Relaxed point defects in Mg4Ta2O9 (P-3c1)

Each is one defect in a periodic cell, named by the atoms that it adds and removes. Nearby atoms may have rearranged, and its site needn't be the most stable one. Unless it was free, the lattice is the bulk crystal's, which may come from another functional.

One interstitial Al atom (AlMg32O72Ta16, charge +3), loosely relaxed in r2SCAN:
121
Lattice="10.3113 0 0 5.1556 8.9298 0 0 0 14.0305" pbc="T T T"
Mg 10.32 2.94 0.183
Mg 7.714 7.431 0.183
Mg 12.908 7.442 0.183
O 3.448 0.122 1.192
O 8.568 0.144 1.194
O 1.011 1.417 1.194
O 8.474 2.9 1.193
O 11.158 4.574 1.162
O 3.554 5.863 1.192
O 8.71 5.889 1.163
O 5.894 7.324 1.196
O 11.075 7.349 1.164
O 5.972 1.601 1.309
O 3.571 2.934 1.307
O 5.928 4.347 1.308
Ta 7.799 4.478 1.976
Ta 12.835 4.491 1.977
Ta 10.307 8.842 1.976
Ta 5.158 8.915 1.985
Al 5.157 2.96 2.392
Mg 2.547 1.453 2.69
Mg 7.769 1.457 2.691
Mg 10.314 5.938 2.667
Mg 5.155 5.976 2.691
O 9.578 1.274 3.492
O 4.478 1.506 3.457
O 6.756 3.099 3.459
O 1.848 3.183 3.49
O 4.238 4.279 3.456
O 9.178 4.39 3.456
O 7.007 5.718 3.489
O 12.221 5.73 3.455
O 4.409 7.634 3.494
O 9.542 7.696 3.456
O 6.641 8.907 3.491
O 11.776 8.915 3.489
Mg 10.301 2.93 4.353
Mg 12.921 7.432 4.353
Mg 7.717 7.454 4.353
Mg 5.161 2.97 4.818
Ta 2.55 4.416 5.032
Ta 7.727 4.494 5.033
Ta 5.158 8.915 5.02
Ta 10.357 8.913 5.035
O 11.059 1.551 5.809
O 8.68 3.029 5.769
O 11.159 4.336 5.802
O 8.506 6.01 5.802
O 13.648 5.977 5.769
O 6.141 7.485 5.809
O 11.278 7.474 5.8
O 8.612 8.809 5.769
O 13.741 8.778 5.811
O 5.897 1.504 5.926
O 3.521 3.051 5.918
O 6.056 4.337 5.917
Mg 2.566 1.459 6.822
Mg 7.756 1.469 6.825
Mg 10.315 5.94 6.828
Mg 5.153 5.956 6.823
Mg 10.311 2.952 7.264
Mg 7.729 7.434 7.263
Mg 12.901 7.43 7.263
Mg 5.158 2.957 7.474
O 1.715 0.113 8.183
O 6.876 0.101 8.194
O 4.167 1.394 8.227
O 9.345 1.405 8.185
O 1.823 2.904 8.191
O 7.01 2.888 8.225
O 4.296 4.599 8.224
O 9.461 4.581 8.178
O 6.777 5.881 8.192
O 11.916 5.879 8.178
O 4.413 7.365 8.184
O 9.565 7.353 8.179
Ta 7.751 4.464 9.01
Ta 12.872 4.456 9.01
Ta 5.158 8.915 9.007
Ta 10.318 8.893 9.01
Mg 2.579 1.462 9.69
Mg 7.745 1.477 9.691
Mg 5.15 5.945 9.69
Mg 10.313 5.938 9.694
O 0.752 1.273 10.518
O 5.909 1.262 10.502
O 3.31 3.159 10.502
O 8.495 3.165 10.511
O 6.254 4.464 10.503
O 11.397 4.453 10.527
O 8.485 5.742 10.527
O 13.623 5.749 10.51
O 5.899 7.621 10.518
O 11.058 7.618 10.528
O 8.823 8.898 10.512
O 13.979 8.92 10.519
Mg 5.159 2.962 11.2
Mg 10.315 2.955 11.336
Mg 7.729 7.429 11.337
Mg 12.897 7.431 11.337
Ta 7.75 4.447 12.002
Ta 2.575 4.462 12.001
Ta 5.158 8.914 12.004
Ta 10.305 8.903 12.003
O 4.363 1.534 12.789
O 9.597 1.544 12.845
O 6.792 2.987 12.788
O 9.457 4.307 12.844
O 4.319 4.363 12.788
O 12.154 6.01 12.843
O 9.332 7.494 12.845
O 14.478 7.513 12.845
O 6.867 8.754 12.845
O 11.966 3.042 12.893
O 6.981 5.955 12.893
O 11.996 8.815 12.893
Mg 10.314 5.937 13.719
Mg 2.564 1.429 13.752
Mg 7.781 1.482 13.753
Mg 5.129 5.972 13.753
Mg 5.158 2.961 13.896

One interstitial Al atom (AlMg32O72Ta16, charge +1), loosely relaxed in r2SCAN:
121
Lattice="10.3113 0 0 5.1556 8.9298 0 0 0 14.0305" pbc="T T T"
Mg 10.272 2.957 0.247
Mg 7.735 7.383 0.247
Mg 12.909 7.45 0.182
O 11.193 4.584 1.13
O 3.436 0.138 1.176
O 8.569 0.13 1.197
O 1.009 1.429 1.2
O 3.538 5.883 1.18
O 5.878 7.353 1.177
O 11.102 7.397 1.167
O 5.956 1.605 1.272
O 3.547 2.936 1.292
O 8.486 2.85 1.301
O 5.866 4.37 1.287
O 8.765 5.954 1.255
Ta 12.837 4.504 1.985
Ta 5.154 8.924 1.992
Ta 10.292 8.881 1.976
Ta 7.825 4.47 2.204
Al 5.148 2.997 2.365
Mg 10.329 6.01 2.636
Mg 2.541 1.464 2.689
Mg 7.771 1.47 2.696
Mg 5.151 5.977 2.656
O 4.453 1.507 3.435
O 6.647 3.037 3.446
O 6.628 0.003 3.488
O 9.591 1.282 3.498
O 1.864 3.189 3.495
O 4.211 4.294 3.451
O 9.461 4.541 3.523
O 6.918 5.831 3.496
O 12.25 5.757 3.454
O 14.72 7.646 3.49
O 9.544 7.75 3.463
O 6.647 8.917 3.498
Mg 10.328 2.963 4.35
Mg 7.724 7.438 4.369
Mg 12.928 7.453 4.353
Mg 5.174 2.99 4.807
Ta 7.775 4.465 4.884
Ta 0.011 0.006 5.021
Ta 2.572 4.435 5.029
Ta 10.353 8.918 5.027
O 8.72 2.971 5.718
O 11.09 1.553 5.819
O 11.208 4.337 5.838
O 13.657 5.997 5.782
O 8.51 6.077 5.751
O 6.131 7.524 5.838
O 11.289 7.489 5.799
O 8.618 8.847 5.787
O 13.747 8.786 5.814
O 5.898 1.504 5.916
O 3.524 3.054 5.912
O 6.042 4.322 5.92
Mg 2.582 1.474 6.828
Mg 7.768 1.5 6.789
Mg 5.201 5.929 6.779
Mg 10.272 5.942 6.766
Mg 10.299 2.959 7.225
Mg 7.747 7.411 7.217
Mg 12.911 7.43 7.251
Mg 5.201 3.007 7.417
O 1.736 0.113 8.197
O 6.886 0.107 8.192
O 4.192 1.432 8.229
O 9.36 1.404 8.189
O 1.815 2.904 8.2
O 7.027 2.884 8.238
O 4.294 4.606 8.233
O 9.469 4.59 8.175
O 6.78 5.896 8.212
O 11.914 5.887 8.18
O 4.423 7.368 8.19
O 9.574 7.373 8.179
Ta 7.758 4.472 9
Ta 12.87 4.461 9.004
Ta 5.173 8.913 9.009
Ta 10.325 8.916 9.003
Mg 2.58 1.472 9.692
Mg 7.758 1.486 9.685
Mg 5.153 5.949 9.682
Mg 10.317 5.953 9.673
O 0.755 1.278 10.53
O 5.917 1.275 10.502
O 3.305 3.168 10.504
O 8.506 3.175 10.516
O 6.259 4.469 10.504
O 11.392 4.462 10.527
O 8.495 5.749 10.53
O 13.618 5.758 10.509
O 5.904 7.625 10.525
O 11.064 7.632 10.524
O 8.828 8.91 10.513
O 13.985 8.925 10.522
Mg 5.155 2.974 11.204
Mg 12.899 7.44 11.342
Mg 10.317 2.958 11.363
Mg 7.735 7.434 11.36
Ta 7.754 4.456 12.019
Ta 12.868 4.476 12.009
Ta 5.159 8.915 12.023
Ta 10.314 8.916 12.009
O 4.37 1.549 12.786
O 6.793 2.991 12.779
O 4.309 4.371 12.77
O 12.129 6.023 12.841
O 9.342 7.508 12.846
O 14.487 7.497 12.842
O 9.589 1.541 12.862
O 11.954 3.044 12.882
O 9.457 4.306 12.857
O 6.987 5.977 12.875
O 6.87 8.761 12.851
O 12.011 8.836 12.884
Mg 2.563 1.44 13.769
Mg 7.772 1.519 13.822
Mg 5.155 5.936 13.802
Mg 10.27 5.941 13.791
Mg 5.171 2.999 13.903

One interstitial Al atom (AlMg32O72Ta16, charge -1), relaxed in r2SCAN:
121
Lattice="10.3113 0 0 5.1556 8.9298 0 0 0 14.0305" pbc="T T T"
Mg 5.159 2.978 0.226
Mg 10.313 2.97 0.25
Mg 7.729 7.447 0.251
Mg 12.9 7.447 0.251
O 8.728 0.131 1.11
O 0.906 1.309 1.109
O 5.84 7.494 1.108
O 3.466 0.136 1.167
O 6.147 1.414 1.174
O 3.309 2.902 1.173
O 8.464 2.934 1.166
O 6.016 4.617 1.175
O 11.154 4.592 1.183
O 3.542 5.863 1.168
O 8.713 5.907 1.184
O 11.073 7.364 1.184
Ta 7.74 4.485 2.002
Ta 12.872 4.46 2.002
Ta 10.327 8.918 2.003
Ta 0.001 -0.001 2.542
Mg 2.626 1.499 2.621
Mg 7.702 1.525 2.621
Mg 5.143 5.903 2.623
Mg 10.314 5.954 2.674
O 4.452 1.298 3.487
O 6.966 3.206 3.487
O 12.119 3.155 3.482
O 4.056 4.426 3.487
O 9.215 4.48 3.503
O 12.138 5.741 3.503
O 6.986 5.791 3.482
O 9.587 7.641 3.504
O 11.834 8.917 3.482
O 1.689 0.056 3.591
O 9.423 1.435 3.589
O 4.361 7.439 3.589
Mg 5.158 2.977 4.351
Mg 10.304 3.007 4.408
Mg 7.766 7.436 4.408
Mg 12.87 7.419 4.408
Ta 5.183 0.008 5.011
Ta 2.574 4.44 5.012
Ta 7.717 4.484 5.012
Ta 0.002 0.001 5.083
O 5.92 1.569 5.815
O 11.068 1.631 5.842
O 3.556 3.02 5.816
O 8.678 3.088 5.845
O 5.996 4.343 5.816
O 11.167 4.355 5.824
O 8.501 6.015 5.825
O 13.612 5.971 5.846
O 6.191 7.461 5.841
O 11.271 7.492 5.824
O 8.649 8.803 5.845
O 13.68 8.77 5.842
Mg 2.559 1.475 6.768
Mg 7.757 1.479 6.768
Mg 5.156 5.978 6.768
Mg 10.313 5.953 6.795
Mg 5.157 2.977 7.233
Mg 10.314 2.954 7.259
Mg 7.714 7.452 7.259
Mg 12.911 7.455 7.259
O 6.821 0.128 8.181
O 1.791 0.161 8.185
O 4.199 1.439 8.203
O 9.279 1.47 8.185
O 6.97 2.916 8.203
O 1.859 2.959 8.181
O 4.303 4.576 8.203
O 9.474 4.588 8.211
O 6.792 5.843 8.181
O 11.914 5.911 8.212
O 4.403 7.3 8.185
O 9.55 7.362 8.212
Ta 0.002 0.001 8.943
Ta 7.753 4.448 9.015
Ta 12.896 4.49 9.015
Ta 10.288 8.923 9.015
Mg 2.6 1.512 9.619
Mg 7.704 1.496 9.619
Mg 5.167 5.924 9.619
Mg 10.312 5.954 9.677
O 11.108 1.49 10.435
O 6.048 7.495 10.438
O 13.78 8.876 10.437
O 3.637 0.014 10.545
O 5.884 1.29 10.524
O 8.485 3.141 10.546
O 3.333 3.191 10.524
O 6.255 4.451 10.524
O 11.415 4.504 10.54
O 8.505 5.725 10.54
O 3.351 5.776 10.545
O 11.018 7.633 10.541
Mg 5.158 2.977 11.354
Mg 10.328 3.024 11.406
Mg 7.769 7.407 11.407
Mg 12.843 7.431 11.406
Ta 0.002 0.001 11.483
Ta 5.143 0.014 12.025
Ta 7.732 4.447 12.026
Ta 2.599 4.472 12.026
O 4.398 1.568 12.844
O 6.758 3.025 12.844
O 4.317 4.34 12.844
O 9.632 1.439 12.916
O 11.929 3.069 12.86
O 9.455 4.315 12.854
O 7.007 5.998 12.861
O 12.162 6.03 12.853
O 9.323 7.517 12.854
O 14.564 7.623 12.917
O 6.743 8.802 12.916
O 12.005 8.795 12.86
Mg 2.573 1.487 13.777
Mg 7.743 1.484 13.777
Mg 5.159 5.964 13.778
Mg 10.314 5.955 13.802
Al 0.005 0.004 14.028

One interstitial Al atom (AlMg32O72Ta16, atomic moments summing to 0.8 μB), loosely relaxed in r2SCAN:
121
Lattice="10.3113 0 0 5.1556 8.9298 0 0 0 14.0305" pbc="T T T"
Mg 7.736 7.389 0.245
Mg 12.927 7.416 0.215
Mg 10.289 2.979 0.281
O 11.094 7.406 1.144
O 3.441 0.128 1.176
O 8.571 0.123 1.198
O 1.006 1.413 1.188
O 11.164 4.589 1.187
O 3.572 5.89 1.23
O 5.889 7.359 1.175
O 5.969 1.59 1.264
O 8.486 2.842 1.291
O 3.566 2.904 1.278
O 5.884 4.357 1.27
O 8.742 5.958 1.256
Ta 5.156 8.921 1.996
Ta 10.299 8.873 1.98
Ta 12.839 4.505 2.101
Ta 7.817 4.466 2.203
Al 5.149 2.984 2.35
Mg 5.146 5.979 2.647
Mg 10.314 5.988 2.626
Mg 2.553 1.451 2.667
Mg 7.777 1.468 2.688
O 4.461 1.495 3.437
O 6.663 3.024 3.439
O 4.275 4.268 3.447
O 6.627 0.014 3.488
O 9.588 1.277 3.502
O 1.831 3.096 3.497
O 9.438 4.511 3.519
O 6.909 5.837 3.493
O 12.13 5.876 3.473
O 14.72 7.648 3.494
O 9.538 7.748 3.462
O 6.647 8.911 3.497
Mg 10.333 2.96 4.37
Mg 7.721 7.437 4.366
Mg 12.916 7.467 4.359
Mg 5.166 2.993 4.801
Ta 7.772 4.465 4.873
Ta 12.882 4.46 4.932
Ta 0.008 0 5.02
Ta 10.344 8.927 5.022
O 8.71 2.969 5.728
O 8.509 6.079 5.745
O 11.078 1.537 5.834
O 11.192 4.323 5.805
O 13.669 6.021 5.76
O 6.132 7.523 5.841
O 11.281 7.514 5.816
O 13.746 8.798 5.819
O 8.612 8.85 5.788
O 5.898 1.506 5.915
O 3.531 3.068 5.905
O 6.048 4.321 5.922
Mg 10.288 5.924 6.733
Mg 2.587 1.51 6.802
Mg 7.763 1.506 6.789
Mg 5.183 5.926 6.759
Mg 10.306 2.975 7.204
Mg 7.748 7.415 7.21
Mg 12.916 7.421 7.232
Mg 5.178 3.018 7.391
O 1.738 0.12 8.197
O 6.892 0.105 8.194
O 4.195 1.432 8.23
O 9.36 1.416 8.197
O 1.812 2.905 8.208
O 7.012 2.887 8.24
O 4.297 4.615 8.24
O 9.464 4.593 8.175
O 6.78 5.899 8.211
O 11.913 5.888 8.179
O 4.424 7.377 8.193
O 9.576 7.374 8.178
Ta 7.753 4.472 8.996
Ta 12.87 4.463 8.999
Ta 5.176 8.922 9.009
Ta 10.329 8.917 8.998
Mg 2.583 1.474 9.687
Mg 7.761 1.486 9.685
Mg 5.152 5.954 9.679
Mg 10.316 5.952 9.661
O 0.758 1.28 10.533
O 5.921 1.271 10.501
O 3.306 3.169 10.503
O 8.506 3.177 10.517
O 6.258 4.47 10.503
O 11.394 4.466 10.528
O 8.494 5.749 10.528
O 13.617 5.761 10.51
O 5.907 7.629 10.526
O 11.068 7.63 10.523
O 8.832 8.907 10.51
O 13.989 8.928 10.528
Mg 5.156 2.97 11.204
Mg 10.32 2.961 11.375
Mg 7.737 7.435 11.361
Mg 12.905 7.442 11.354
Ta 7.753 4.457 12.023
Ta 12.871 4.477 12.017
Ta 5.166 8.917 12.031
Ta 10.321 8.905 12.01
O 4.376 1.544 12.773
O 6.79 2.99 12.776
O 4.315 4.368 12.761
O 12.137 6.024 12.846
O 9.348 7.497 12.843
O 14.497 7.497 12.847
O 6.882 8.772 12.85
O 9.592 1.542 12.865
O 11.95 3.044 12.874
O 9.455 4.31 12.859
O 6.98 5.979 12.871
O 12.019 8.829 12.879
Mg 2.582 1.467 13.793
Mg 7.775 1.518 13.829
Mg 5.146 5.92 13.832
Mg 10.286 5.924 13.821
Mg 5.156 2.993 13.906

One interstitial Al atom (AlMg32O72Ta16, charge +2, atomic moments summing to 0.8 μB), loosely relaxed in r2SCAN:
121
Lattice="10.3113 0 0 5.1556 8.9298 0 0 0 14.0305" pbc="T T T"
Mg 10.297 2.955 0.217
Mg 7.728 7.412 0.217
Mg 12.91 7.451 0.184
O 11.18 4.585 1.146
O 3.445 0.136 1.187
O 8.572 0.142 1.196
O 1.013 1.429 1.198
O 8.478 2.877 1.25
O 3.547 5.879 1.188
O 8.74 5.93 1.218
O 5.886 7.347 1.186
O 11.092 7.38 1.164
O 5.967 1.606 1.291
O 3.559 2.94 1.299
O 5.894 4.365 1.292
Ta 12.836 4.503 1.984
Ta 5.159 8.927 1.992
Ta 10.303 8.865 1.979
Ta 7.81 4.481 2.096
Al 5.154 2.983 2.377
Mg 2.548 1.462 2.689
Mg 7.775 1.468 2.691
Mg 5.15 5.986 2.673
Mg 10.325 5.977 2.655
O 4.47 1.512 3.447
O 6.628 0 3.49
O 9.586 1.286 3.499
O 6.703 3.066 3.453
O 1.866 3.189 3.495
O 4.228 4.291 3.455
O 9.354 4.472 3.491
O 12.238 5.749 3.458
O 6.955 5.797 3.491
O 14.722 7.648 3.494
O 9.546 7.729 3.464
O 6.646 8.919 3.497
Mg 10.324 2.954 4.353
Mg 12.928 7.448 4.354
Mg 7.722 7.455 4.362
Mg 5.167 2.978 4.813
Ta 7.752 4.488 4.933
Ta 0.009 0.003 5.021
Ta 2.564 4.433 5.032
Ta 10.358 8.915 5.031
O 8.696 3.017 5.746
O 11.075 1.558 5.819
O 11.189 4.342 5.823
O 8.502 6.035 5.775
O 13.66 5.993 5.777
O 6.14 7.514 5.826
O 11.286 7.484 5.802
O 8.619 8.831 5.781
O 13.747 8.789 5.815
O 5.902 1.508 5.92
O 3.53 3.06 5.92
O 6.066 4.338 5.911
Mg 2.577 1.474 6.826
Mg 7.764 1.492 6.808
Mg 5.181 5.949 6.803
Mg 10.296 5.944 6.8
Mg 10.307 2.963 7.246
Mg 7.74 7.428 7.242
Mg 12.909 7.435 7.257
Mg 5.181 2.988 7.449
O 1.729 0.119 8.192
O 6.883 0.11 8.192
O 4.183 1.418 8.229
O 9.354 1.412 8.188
O 1.82 2.909 8.198
O 7.019 2.893 8.233
O 4.298 4.609 8.229
O 9.467 4.591 8.18
O 6.781 5.893 8.203
O 11.916 5.888 8.179
O 4.422 7.372 8.186
O 9.571 7.368 8.179
Ta 7.757 4.475 9.008
Ta 12.873 4.464 9.007
Ta 5.168 8.92 9.009
Ta 10.324 8.909 9.007
Mg 2.582 1.473 9.693
Mg 7.754 1.488 9.691
Mg 10.317 5.95 9.686
Mg 5.154 5.952 9.689
O 0.756 1.281 10.526
O 5.915 1.273 10.502
O 3.309 3.169 10.504
O 8.502 3.177 10.516
O 6.259 4.473 10.505
O 11.396 4.462 10.527
O 8.493 5.751 10.531
O 13.621 5.76 10.509
O 5.904 7.629 10.523
O 11.063 7.63 10.527
O 8.827 8.909 10.513
O 13.984 8.928 10.521
Mg 5.159 2.974 11.202
Mg 7.734 7.435 11.35
Mg 12.9 7.442 11.341
Mg 10.317 2.962 11.352
Ta 7.754 4.458 12.016
Ta 12.877 4.475 12.006
Ta 5.162 8.919 12.016
Ta 10.311 8.915 12.007
O 4.368 1.548 12.788
O 6.792 2.992 12.781
O 4.315 4.372 12.777
O 12.141 6.023 12.843
O 9.339 7.508 12.847
O 14.485 7.509 12.844
O 9.595 1.548 12.855
O 11.96 3.049 12.888
O 9.461 4.314 12.851
O 6.984 5.976 12.881
O 6.872 8.763 12.851
O 12.007 8.832 12.887
Mg 2.566 1.442 13.764
Mg 7.778 1.507 13.789
Mg 10.293 5.946 13.762
Mg 5.145 5.957 13.78
Mg 5.166 2.987 13.9

One interstitial Fe atom (FeMg32O72Ta16, charge +4, atomic moments summing to 2 μB), loosely relaxed in r2SCAN:
121
Lattice="10.3113 0 0 5.1556 8.9298 0 0 0 14.0305" pbc="T T T"
Mg 10.327 2.954 0.171
Mg 7.707 7.437 0.171
Mg 12.899 7.463 0.171
O 3.437 0.138 1.191
O 8.561 0.157 1.188
O 1.01 1.434 1.189
O 8.472 2.905 1.193
O 11.15 4.594 1.171
O 3.556 5.881 1.192
O 8.714 5.904 1.171
O 5.893 7.334 1.19
O 11.068 7.357 1.172
O 5.968 1.611 1.326
O 3.567 2.951 1.324
O 5.929 4.362 1.324
Ta 7.831 4.488 1.98
Ta 12.818 4.536 1.981
Ta 10.282 8.829 1.981
Ta 5.155 8.928 1.976
Fe 5.156 2.974 2.401
Mg 7.775 1.437 2.666
Mg 2.513 1.475 2.666
Mg 5.176 6.013 2.665
Mg 10.31 5.951 2.672
O 4.447 1.544 3.426
O 6.745 3.078 3.424
O 4.268 4.301 3.425
O 6.597 0.003 3.498
O 9.573 1.284 3.483
O 1.86 3.212 3.498
O 9.17 4.396 3.464
O 7.007 5.71 3.498
O 12.224 5.742 3.464
O 14.722 7.647 3.484
O 9.535 7.713 3.464
O 6.637 8.924 3.483
Mg 10.283 2.93 4.361
Mg 12.941 7.439 4.361
Mg 7.707 7.487 4.361
Mg 5.154 2.975 4.805
Ta 5.155 8.928 5.019
Ta 12.815 4.42 5.066
Ta 7.732 4.55 5.066
Ta 10.385 8.887 5.067
O 11.05 1.568 5.803
O 8.659 3.047 5.751
O 11.126 4.352 5.824
O 8.517 6.046 5.824
O 13.649 5.974 5.754
O 6.144 7.501 5.802
O 11.288 7.458 5.823
O 8.621 8.833 5.754
O 13.737 8.785 5.803
O 5.901 1.513 5.903
O 3.514 3.059 5.902
O 6.048 4.354 5.901
Mg 2.564 1.472 6.824
Mg 7.752 1.483 6.824
Mg 5.148 5.97 6.824
Mg 10.311 5.952 6.875
Mg 10.306 2.961 7.285
Mg 12.903 7.442 7.285
Mg 7.723 7.451 7.285
Mg 5.155 2.974 7.479
O 1.713 0.132 8.177
O 6.868 0.116 8.188
O 4.167 1.407 8.22
O 9.337 1.416 8.177
O 1.824 2.92 8.188
O 7.008 2.904 8.219
O 4.291 4.614 8.219
O 9.457 4.59 8.19
O 6.773 5.888 8.188
O 11.916 5.893 8.191
O 4.415 7.376 8.178
O 9.559 7.37 8.191
Ta 7.744 4.475 9.016
Ta 12.873 4.467 9.017
Ta 5.155 8.928 8.998
Ta 10.315 8.913 9.015
Mg 2.576 1.478 9.689
Mg 7.74 1.49 9.689
Mg 5.147 5.957 9.689
Mg 10.31 5.951 9.714
O 8.82 0.003 10.512
O 0.748 1.287 10.511
O 5.907 1.276 10.509
O 3.307 3.172 10.509
O 8.486 3.175 10.517
O 6.251 4.477 10.509
O 11.397 4.466 10.537
O 8.48 5.754 10.536
O 13.626 5.76 10.516
O 5.897 7.635 10.512
O 11.054 7.635 10.536
O 8.82 8.921 10.517
Mg 5.155 2.975 11.212
Mg 10.311 2.969 11.328
Mg 7.728 7.444 11.328
Mg 12.894 7.444 11.328
Ta 7.747 4.458 12.008
Ta 12.887 4.478 12.007
Ta 5.156 8.928 11.99
Ta 10.299 8.919 12.008
O 4.361 1.549 12.805
O 9.612 1.564 12.837
O 6.789 3 12.805
O 4.317 4.376 12.805
O 12.152 6.026 12.85
O 9.326 7.509 12.85
O 14.461 7.54 12.837
O 6.86 8.75 12.837
O 11.975 3.058 12.91
O 9.455 4.319 12.85
O 6.973 5.958 12.91
O 11.986 8.838 12.909
Mg 2.548 1.419 13.714
Mg 7.807 1.495 13.712
Mg 5.111 6.011 13.713
Mg 10.31 5.951 13.702
Mg 5.156 2.975 13.916

One interstitial Fe atom (FeMg32O72Ta16, atomic moments summing to 2.1 μB), loosely relaxed in r2SCAN:
121
Lattice="10.3113 0 0 5.1556 8.9298 0 0 0 14.0305" pbc="T T T"
Mg 10.331 2.995 0.223
Mg 7.745 7.438 0.243
Mg 12.841 7.455 0.255
O 6.23 1.456 1.031
O 3.314 2.895 1.123
O 3.378 0.135 1.198
O 8.607 0.118 1.179
O 0.951 1.423 1.186
O 8.516 2.911 1.187
O 5.972 4.549 1.16
O 11.186 4.608 1.182
O 3.552 5.887 1.193
O 8.683 5.868 1.178
O 5.904 7.353 1.187
O 11.041 7.429 1.183
Ta 5.115 0.142 2.041
Ta 7.728 4.436 2.003
Ta 2.587 4.458 2
Ta 5.159 8.91 1.994
Fe 5.178 2.705 2.293
Mg 7.776 1.457 2.645
Mg 10.318 6.021 2.633
Mg 2.513 1.462 2.659
Mg 5.146 5.957 2.672
O 6.624 0.053 3.539
O 9.58 1.286 3.506
O 6.968 3.119 3.537
O 1.842 3.171 3.506
O 4.123 4.406 3.522
O 9.226 4.475 3.509
O 6.964 5.726 3.513
O 12.161 5.759 3.513
O 14.705 7.636 3.507
O 9.551 7.657 3.545
O 6.633 8.904 3.512
O 4.308 1.355 3.614
Mg 10.311 2.976 4.335
Mg 7.72 7.429 4.346
Mg 12.876 7.46 4.341
Mg 5.157 2.983 4.672
Ta 7.756 4.47 5.011
Ta 12.87 4.476 5.014
Ta 10.292 8.892 5.031
Ta 15.464 8.927 5.017
O 11.06 1.55 5.827
O 8.709 3.034 5.827
O 11.164 4.336 5.828
O 8.484 6.016 5.833
O 13.641 6.015 5.827
O 6.12 7.497 5.827
O 11.286 7.49 5.844
O 13.744 8.798 5.828
O 5.871 1.528 5.898
O 3.532 3.079 5.9
O 6.049 4.331 5.889
O 8.576 8.79 5.862
Mg 2.574 1.486 6.8
Mg 7.726 1.481 6.791
Mg 10.31 5.949 6.799
Mg 5.158 5.952 6.799
Mg 10.306 2.97 7.238
Mg 7.731 7.445 7.245
Mg 12.893 7.438 7.242
Mg 5.154 2.97 7.359
O 1.715 0.129 8.2
O 6.878 0.118 8.199
O 4.172 1.421 8.227
O 9.338 1.42 8.194
O 1.818 2.912 8.199
O 6.994 2.903 8.218
O 4.301 4.602 8.222
O 9.459 4.595 8.192
O 6.769 5.898 8.196
O 11.915 5.889 8.196
O 4.41 7.375 8.198
O 9.564 7.366 8.198
Ta 10.31 0.001 9.013
Ta 7.739 4.472 9.005
Ta 12.88 4.463 9.011
Ta 10.316 8.917 9.012
Mg 2.578 1.477 9.688
Mg 7.744 1.492 9.685
Mg 5.149 5.96 9.685
Mg 10.313 5.953 9.681
O 8.823 0.002 10.518
O 0.749 1.288 10.515
O 5.909 1.283 10.495
O 3.314 3.173 10.499
O 8.5 3.187 10.505
O 6.253 4.481 10.493
O 11.395 4.467 10.52
O 8.483 5.766 10.516
O 13.621 5.765 10.512
O 5.901 7.636 10.52
O 11.057 7.632 10.518
O 8.824 8.916 10.513
Mg 5.163 2.98 11.236
Mg 10.318 2.968 11.355
Mg 7.73 7.45 11.362
Mg 12.893 7.447 11.364
Ta 7.762 4.488 12.013
Ta 12.876 4.476 12.017
Ta 5.157 8.923 12.025
Ta 10.317 8.916 12.02
O 4.38 1.558 12.77
O 9.586 1.562 12.83
O 6.789 3.026 12.753
O 11.928 3.041 12.837
O 9.465 4.349 12.844
O 4.314 4.364 12.777
O 6.982 6.012 12.843
O 12.142 6.019 12.844
O 9.333 7.509 12.836
O 14.491 7.513 12.846
O 6.87 8.788 12.841
O 12.043 8.801 12.808
Mg 2.576 1.465 13.795
Mg 7.772 1.489 13.757
Mg 5.143 5.964 13.8
Mg 10.316 5.99 13.833
Mg 5.174 2.978 13.957
